Relaxed point defects in Hf4CO (P21/c)

Each is one defect in a periodic cell, named by the atoms that it adds and removes. Nearby atoms may have rearranged, and its site needn't be the most stable one. Unless it was free, the lattice is the bulk crystal's, which may come from another functional.

One interstitial S atom (C12Hf48O12S), relaxed in r2SCAN with the lattice free:
73
Lattice="-0.0206 -10.4989 0.0081 -9.6197 5.2261 5.6239 9.4397 -20.966 -16.8322" pbc="T T T"
Hf 6.228 -19.572 -14.942
C 7.886 -18.33 -14.066
C 7.833 -23.605 -14.036
Hf 6.278 -16.976 -13.157
Hf 6.225 -22.257 -13.143
Hf 4.617 -24.995 -12.141
Hf 4.608 -19.765 -12.15
C 6.28 -15.729 -11.254
O 3.025 -23.601 -11.245
C 6.274 -21.005 -11.228
O 3.052 -18.355 -11.245
Hf 1.471 -16.953 -10.35
Hf 4.657 -22.345 -10.333
Hf 1.46 -22.203 -10.335
Hf 4.709 -17.102 -10.346
Hf -0.204 -19.732 -9.361
Hf -0.154 -14.457 -9.377
Hf 3.076 -14.327 -9.371
Hf 3.034 -19.563 -9.348
O 1.478 -20.976 -8.444
C 4.706 -18.351 -8.44
O 1.476 -15.704 -8.405
C 4.716 -13.101 -8.445
Hf -0.066 -17.239 -7.605
Hf 3.173 -16.972 -7.552
Hf -0.097 -11.857 -7.532
Hf 3.162 -11.716 -7.536
Hf 1.621 -14.363 -6.602
Hf 1.502 -9.262 -6.552
Hf -1.76 -19.675 -6.54
Hf -1.879 -14.289 -6.524
C 3.138 -15.696 -5.653
S -0.104 -15.738 -5.629
O -0.108 -12.958 -5.631
C 3.152 -10.474 -5.635
O -0.079 -8.018 -5.634
Hf -1.829 -17.113 -4.655
Hf 1.552 -11.8 -4.717
Hf -1.689 -11.714 -4.713
Hf 1.692 -6.688 -4.741
Hf -3.38 -14.503 -3.705
Hf -0.142 -14.236 -3.652
Hf -3.349 -9.261 -3.729
Hf -0.09 -9.12 -3.733
O -1.663 -5.273 -2.86
C 1.579 -13.097 -2.845
O -1.686 -10.499 -2.813
C 1.547 -7.873 -2.823
Hf -3.242 -11.912 -1.909
Hf -0.004 -11.744 -1.896
Hf -3.263 -6.65 -1.894
Hf -0.033 -6.519 -1.889
Hf -1.668 -9.273 -0.922
Hf -4.865 -9.131 -0.924
Hf -1.659 -4.024 -0.915
Hf -4.896 -3.875 -0.919
C -0.022 -10.477 -0.02
O -3.232 -7.875 -0.012
C -0.006 -5.258 -0.029
O -3.239 -2.621 -0.02
Hf -1.589 -6.607 0.889
Hf -4.824 -6.48 0.884
Hf -1.569 -1.353 0.909
Hf -4.795 -1.212 0.885
Hf -6.433 -9.218 1.886
Hf -6.465 -4.001 1.891
Hf -3.24 -3.852 1.874
O -4.824 -5.255 2.788
O -4.814 -0.005 2.784
Hf -6.407 -6.658 3.701
Hf -6.415 -1.404 3.677
Hf -8.059 -3.902 4.686
Hf -8.058 1.342 4.659
